Relaxed structures from a DFT study of Sn on Ga's site next to a vacancy of N in GaN (P63mc)

They can include metastable forms, forms that only their symmetry keeps from distorting, and reference structures, such as a clean host or a free molecule. Many lattices were held, and may come from another functional. Learned potentials proposed many of the starting structures, and made any amorphous part.

A supercell with the defect (77 Ga, 77 N and 1 Sn atoms, charge +2), relaxed in r2SCAN:
155
Lattice="11.1438 -2.7574 5.1846 -1.592 -8.2721 10.3692 6.3679 -5.5148 -10.3692" pbc="T T T"
N 7.964 -6.43 -8.407
Ga 6.369 -7.352 -7.78
N 6.367 -7.356 -5.824
N 9.554 -7.357 -5.8
N 12.743 -7.355 -5.827
N 4.784 -4.599 -5.825
Ga 6.359 -9.196 -5.197
Ga 4.781 -6.434 -5.183
Ga 7.944 -6.425 -5.221
Ga 11.165 -6.424 -5.222
N 6.356 -9.191 -3.242
N 9.552 -9.223 -3.232
N 12.747 -9.19 -3.239
N 15.923 -9.19 -3.229
N 4.775 -6.432 -3.229
N 7.949 -6.433 -3.225
N 11.156 -6.434 -3.226
N 3.183 -3.677 -3.23
N 6.368 -3.679 -3.228
Ga 9.553 -7.363 -2.873
Ga 4.762 -10.115 -2.599
Ga 7.924 -10.133 -2.628
Ga 11.179 -10.133 -2.626
Ga 14.341 -10.115 -2.594
Ga 6.35 -7.364 -2.605
Ga 12.757 -7.362 -2.603
Ga 15.926 -7.352 -2.596
Ga 4.777 -4.594 -2.59
Ga 7.959 -4.582 -2.602
N 7.924 -10.1 -0.666
N 11.178 -10.102 -0.664
N 6.373 -12.859 -0.638
N 4.759 -10.114 -0.646
N 14.343 -10.114 -0.642
N 3.176 -7.356 -0.642
N 6.355 -7.362 -0.646
N 12.748 -7.362 -0.644
N 4.776 -4.595 -0.636
N 7.97 -4.607 -0.642
N 11.131 -4.61 -0.642
N 3.186 -1.835 -0.634
Sn 9.551 -8.901 -0.106
Ga 4.773 -11.952 0
Ga 7.965 -11.951 0.004
Ga 11.141 -11.955 0.004
Ga 14.33 -11.955 -0.002
Ga 6.322 -9.203 0.007
Ga 12.778 -9.203 0.008
Ga 4.738 -6.427 0.006
Ga 14.365 -6.427 0.006
Ga 3.182 -3.669 0.009
Ga 6.349 -3.654 0.005
Ga 1.599 -0.912 0.008
Ga 7.795 -6.355 0.073
Ga 11.306 -6.355 0.076
N 14.322 -11.948 1.949
N 9.552 -14.702 1.959
N 4.777 -11.946 1.952
N 7.962 -11.938 1.951
N 11.14 -11.939 1.95
N 3.181 -9.193 1.952
N 6.364 -9.191 1.95
N 9.55 -9.163 1.985
N 12.736 -9.189 1.952
N 1.59 -6.437 1.954
N 4.775 -6.437 1.952
N 7.96 -6.434 1.969
N 11.144 -6.432 1.972
N 3.185 -3.676 1.963
N 6.371 -3.678 1.952
N 9.553 -3.677 1.959
Ga 6.367 -12.861 2.588
Ga 9.551 -12.86 2.588
Ga 12.732 -12.866 2.592
Ga 4.766 -10.113 2.596
Ga 7.945 -10.112 2.601
Ga 11.154 -10.114 2.601
Ga 14.329 -10.117 2.592
Ga 3.177 -7.358 2.593
Ga 6.347 -7.367 2.613
Ga 12.755 -7.364 2.615
Ga 9.552 -7.332 2.648
Ga 1.588 -4.6 2.589
Ga 4.776 -4.598 2.589
Ga 7.962 -4.573 2.614
Ga 11.145 -4.57 2.617
Ga 3.186 -1.836 2.592
Ga 6.371 -1.833 2.586
N 14.328 -15.626 4.545
N 6.371 -12.862 4.546
N 9.553 -12.862 4.544
N 12.729 -12.868 4.543
N 1.59 -10.113 4.546
N 4.777 -10.109 4.547
N 7.961 -10.107 4.546
N 11.14 -10.107 4.546
N 3.182 -7.356 4.544
N 1.585 -4.605 4.545
N 4.784 -4.604 4.544
N 6.372 -7.356 4.551
N 9.554 -7.343 4.57
N 12.737 -7.35 4.555
N 7.965 -4.597 4.552
N 11.149 -4.591 4.556
Ga 3.184 -3.706 5.141
Ga 12.741 -14.704 5.183
Ga 14.315 -11.953 5.185
Ga 4.78 -11.944 5.185
Ga 7.962 -11.945 5.182
Ga 11.146 -11.946 5.186
Ga 3.187 -9.19 5.187
Ga 6.368 -9.194 5.193
Ga 9.551 -9.191 5.194
Ga 12.73 -9.19 5.19
Ga 1.587 -6.445 5.178
Ga 4.775 -6.445 5.181
Ga 7.955 -6.43 5.2
Ga 11.15 -6.427 5.202
Ga 6.374 -3.677 5.178
Ga 9.555 -3.671 5.192
N 12.737 -14.705 7.138
N 7.959 -11.953 7.139
N 11.141 -11.954 7.14
N 3.183 -9.194 7.139
N 6.368 -9.196 7.141
N 9.55 -9.194 7.14
N 1.589 -6.445 7.131
N 4.777 -6.445 7.133
N 7.958 -6.435 7.144
N 11.144 -6.434 7.147
Ga 9.55 -12.856 7.768
Ga 12.736 -12.867 7.776
Ga 1.595 -10.109 7.784
Ga 4.775 -10.108 7.776
Ga 7.96 -10.108 7.778
Ga 11.141 -10.111 7.772
Ga -0.004 -7.355 7.778
Ga 3.183 -7.357 7.775
Ga 6.371 -7.36 7.779
Ga 9.551 -7.355 7.776
N 4.777 -10.106 9.73
N 7.958 -10.118 9.731
N 11.136 -10.116 9.726
N 9.549 -7.359 9.728
N 3.184 -7.345 9.728
N 6.365 -7.348 9.73
Ga 7.959 -11.938 10.386
Ga 11.162 -11.934 10.376
Ga 3.183 -9.186 10.373
Ga 6.369 -9.187 10.37
Ga 9.548 -9.193 10.37
N 11.143 -11.953 12.323
N 6.368 -9.188 12.32
N 9.551 -9.195 12.321
Ga 7.957 -10.103 12.965
